Relaxed structures from a DFT study of B on Ge's site next to Sn on Ge's site in Ge (Fd-3m); at the measured lattice

They can include metastable forms, forms that only their symmetry keeps from distorting, and reference structures, such as a clean host or a free molecule. Many lattices were held, and may come from another functional. Learned potentials proposed many of the starting structures, and made any amorphous part.

A supercell with the defect (1 B, 62 Ge and 1 Sn atoms, charge -1), relaxed in r2SCAN:
64
Lattice="-11.3141 0.0001 0 -0.0001 11.3155 0 0 0 -11.3156" pbc="T T T"
Ge -10.75 0.565 -10.788
Sn -1.939 9.376 -10.791
Ge -4.962 0.733 -10.605
Ge -7.8 3.515 -10.618
Ge -2.118 3.528 -10.613
Ge -10.582 6.354 -10.605
Ge -4.949 6.366 -10.621
Ge -7.787 9.198 -10.613
Ge -0.693 2.07 -9.254
Ge -9.245 10.623 -9.254
Ge -6.376 2.135 -9.198
Ge -9.18 4.939 -9.198
Ge -3.526 4.956 -9.204
Ge -6.359 7.79 -9.204
Ge -0.655 7.762 -9.176
Ge -3.553 10.661 -9.176
Ge -7.804 0.703 -7.805
Ge -2.126 0.733 -7.768
Ge -10.612 3.511 -7.805
Ge -4.946 3.542 -7.784
Ge -7.773 6.37 -7.784
Ge -2.11 6.366 -7.782
Ge -10.582 9.19 -7.768
Ge -4.949 9.206 -7.782
Ge -9.196 2.119 -6.369
Ge -3.532 2.135 -6.353
Ge -0.704 4.94 -6.354
Ge -6.358 4.957 -6.371
Ge -9.18 7.783 -6.353
Ge -3.526 7.789 -6.371
Ge -6.375 10.612 -6.354
Ge -0.703 10.613 -6.369
Ge -7.776 3.539 -4.954
Ge -4.946 6.37 -4.956
Ge -10.605 0.709 -4.938
Ge -4.925 0.703 -4.926
Ge -2.113 3.515 -4.93
Ge -10.612 6.39 -4.926
Ge -7.8 9.203 -4.93
Ge -2.118 9.197 -4.944
Ge -6.36 2.119 -3.533
Ge -0.726 2.085 -3.499
Ge -3.532 4.939 -3.549
Ge -9.196 4.955 -3.533
Ge -6.376 7.783 -3.549
Ge -0.693 7.84 -3.484
Ge -9.23 10.59 -3.499
Ge -3.476 10.622 -3.484
Ge -7.792 0.709 -2.124
Ge -10.605 3.523 -2.124
Ge -4.925 3.511 -2.117
Ge -7.804 6.39 -2.117
Ge -2.126 6.354 -2.147
Ge -4.962 9.19 -2.147
Ge -1.943 0.564 -1.979
Ge -10.75 9.373 -1.979
Ge -3.553 7.762 -0.759
B -0.605 10.711 -0.808
Ge -9.229 2.085 -0.689
Ge -3.476 2.069 -0.722
Ge -6.375 4.94 -0.711
Ge -0.703 4.954 -0.712
Ge -9.245 7.84 -0.722
Ge -6.361 10.613 -0.712

A supercell with the defect (1 B, 62 Ge and 1 Sn atoms, charge -1), relaxed in HSE06:
64
Lattice="-11.3141 0.0001 0 -0.0001 11.3155 0 0 0 -11.3156" pbc="T T T"
Ge -10.75 0.564 -10.793
Sn -1.935 9.38 -10.795
Ge -4.959 0.729 -10.606
Ge -7.797 3.518 -10.616
Ge -2.121 3.528 -10.609
Ge -10.585 6.356 -10.606
Ge -4.947 6.368 -10.617
Ge -7.787 9.194 -10.609
Ge -0.692 2.068 -9.257
Ge -9.247 10.623 -9.257
Ge -6.374 2.132 -9.199
Ge -9.183 4.941 -9.199
Ge -3.53 4.954 -9.2
Ge -6.361 7.786 -9.2
Ge -0.658 7.766 -9.18
Ge -3.549 10.658 -9.181
Ge -7.804 0.701 -7.806
Ge -2.124 0.729 -7.771
Ge -10.614 3.511 -7.806
Ge -4.949 3.538 -7.781
Ge -7.777 6.366 -7.781
Ge -2.113 6.368 -7.783
Ge -10.585 9.191 -7.771
Ge -4.947 9.202 -7.783
Ge -9.196 2.119 -6.371
Ge -3.531 2.132 -6.356
Ge -0.705 4.944 -6.358
Ge -6.362 4.953 -6.367
Ge -9.183 7.785 -6.356
Ge -3.53 7.786 -6.369
Ge -6.371 10.611 -6.358
Ge -0.705 10.611 -6.368
Ge -7.779 3.535 -4.95
Ge -4.949 6.366 -4.952
Ge -10.606 0.709 -4.941
Ge -4.924 0.701 -4.926
Ge -2.115 3.518 -4.932
Ge -10.614 6.391 -4.926
Ge -7.797 9.201 -4.932
Ge -2.121 9.194 -4.943
Ge -6.358 2.119 -3.533
Ge -0.724 2.088 -3.503
Ge -3.531 4.941 -3.546
Ge -9.196 4.957 -3.533
Ge -6.374 7.785 -3.546
Ge -0.693 7.843 -3.482
Ge -9.226 10.592 -3.503
Ge -3.473 10.623 -3.482
Ge -7.789 0.709 -2.123
Ge -10.606 3.526 -2.123
Ge -4.924 3.511 -2.115
Ge -7.804 6.391 -2.116
Ge -2.124 6.356 -2.144
Ge -4.959 9.191 -2.144
Ge -1.937 0.564 -1.978
Ge -10.751 9.378 -1.979
Ge -3.549 7.766 -0.757
B -0.606 10.71 -0.809
Ge -9.226 2.088 -0.691
Ge -3.473 2.067 -0.722
Ge -6.371 4.944 -0.71
Ge -0.705 4.954 -0.71
Ge -9.247 7.843 -0.722
Ge -6.361 10.611 -0.71

A supercell with the defect (1 B, 62 Ge and 1 Sn atoms, charge -1), relaxed in PBEsol:
64
Lattice="-11.3141 0.0001 0 -0.0001 11.3155 0 0 0 -11.3156" pbc="T T T"
Ge -10.753 0.561 -10.795
Sn -1.925 9.39 -10.805
Ge -4.96 0.729 -10.606
Ge -7.797 3.518 -10.616
Ge -2.121 3.527 -10.609
Ge -10.585 6.356 -10.606
Ge -4.946 6.369 -10.618
Ge -7.788 9.194 -10.61
Ge -0.692 2.065 -9.259
Ge -9.25 10.623 -9.259
Ge -6.374 2.132 -9.198
Ge -9.183 4.941 -9.198
Ge -3.53 4.954 -9.2
Ge -6.361 7.786 -9.2
Ge -0.659 7.769 -9.183
Ge -3.547 10.657 -9.183
Ge -7.805 0.7 -7.806
Ge -2.125 0.729 -7.77
Ge -10.614 3.51 -7.806
Ge -4.949 3.538 -7.781
Ge -7.777 6.366 -7.781
Ge -2.113 6.369 -7.784
Ge -10.585 9.191 -7.77
Ge -4.946 9.202 -7.784
Ge -9.197 2.118 -6.37
Ge -3.531 2.132 -6.355
Ge -0.705 4.944 -6.358
Ge -6.362 4.953 -6.367
Ge -9.183 7.784 -6.355
Ge -3.53 7.785 -6.369
Ge -6.371 10.611 -6.358
Ge -0.704 10.611 -6.368
Ge -7.779 3.535 -4.95
Ge -4.949 6.366 -4.952
Ge -10.607 0.707 -4.938
Ge -4.924 0.7 -4.925
Ge -2.115 3.518 -4.933
Ge -10.614 6.391 -4.925
Ge -7.797 9.201 -4.933
Ge -2.121 9.194 -4.943
Ge -6.359 2.118 -3.532
Ge -0.728 2.087 -3.501
Ge -3.531 4.941 -3.546
Ge -9.197 4.956 -3.532
Ge -6.374 7.784 -3.546
Ge -0.693 7.845 -3.479
Ge -9.228 10.588 -3.501
Ge -3.471 10.623 -3.479
Ge -7.791 0.707 -2.122
Ge -10.607 3.523 -2.122
Ge -4.924 3.509 -2.115
Ge -7.805 6.391 -2.115
Ge -2.125 6.356 -2.144
Ge -4.96 9.191 -2.144
Ge -1.936 0.561 -1.976
Ge -10.754 9.38 -1.976
Ge -3.546 7.769 -0.755
B -0.596 10.72 -0.818
Ge -9.227 2.088 -0.687
Ge -3.471 2.065 -0.722
Ge -6.371 4.944 -0.71
Ge -0.705 4.953 -0.71
Ge -9.25 7.845 -0.722
Ge -6.362 10.611 -0.71

A supercell with the defect (1 B, 62 Ge and 1 Sn atoms, charge -1), relaxed in RPBE:
64
Lattice="-11.3141 0.0001 0 -0.0001 11.3155 0 0 0 -11.3156" pbc="T T T"
Ge -10.754 0.56 -10.797
Sn -1.923 9.392 -10.806
Ge -4.959 0.729 -10.607
Ge -7.796 3.519 -10.616
Ge -2.121 3.527 -10.61
Ge -10.585 6.356 -10.606
Ge -4.946 6.369 -10.617
Ge -7.788 9.194 -10.61
Ge -0.691 2.064 -9.26
Ge -9.251 10.625 -9.26
Ge -6.374 2.131 -9.198
Ge -9.183 4.941 -9.198
Ge -3.53 4.953 -9.2
Ge -6.362 7.785 -9.2
Ge -0.662 7.769 -9.183
Ge -3.547 10.654 -9.183
Ge -7.806 0.7 -7.807
Ge -2.124 0.729 -7.771
Ge -10.615 3.509 -7.807
Ge -4.949 3.537 -7.781
Ge -7.777 6.366 -7.781
Ge -2.114 6.369 -7.784
Ge -10.585 9.192 -7.771
Ge -4.946 9.202 -7.784
Ge -9.197 2.118 -6.37
Ge -3.532 2.131 -6.355
Ge -0.704 4.944 -6.358
Ge -6.362 4.953 -6.367
Ge -9.183 7.783 -6.355
Ge -3.53 7.785 -6.368
Ge -6.371 10.612 -6.358
Ge -0.705 10.611 -6.368
Ge -7.779 3.536 -4.951
Ge -4.949 6.366 -4.952
Ge -10.607 0.708 -4.939
Ge -4.923 0.7 -4.924
Ge -2.114 3.519 -4.934
Ge -10.615 6.392 -4.924
Ge -7.796 9.202 -4.934
Ge -2.121 9.194 -4.943
Ge -6.359 2.118 -3.532
Ge -0.729 2.087 -3.501
Ge -3.532 4.941 -3.546
Ge -9.197 4.956 -3.532
Ge -6.374 7.783 -3.546
Ge -0.691 7.845 -3.478
Ge -9.228 10.586 -3.501
Ge -3.47 10.625 -3.478
Ge -7.791 0.708 -2.123
Ge -10.607 3.524 -2.123
Ge -4.923 3.509 -2.114
Ge -7.806 6.392 -2.115
Ge -2.124 6.356 -2.144
Ge -4.959 9.191 -2.144
Ge -1.934 0.56 -1.975
Ge -10.755 9.382 -1.975
Ge -3.546 7.769 -0.753
B -0.596 10.72 -0.817
Ge -9.227 2.087 -0.686
Ge -3.47 2.064 -0.724
Ge -6.371 4.944 -0.711
Ge -0.705 4.953 -0.71
Ge -9.251 7.845 -0.724
Ge -6.362 10.611 -0.71
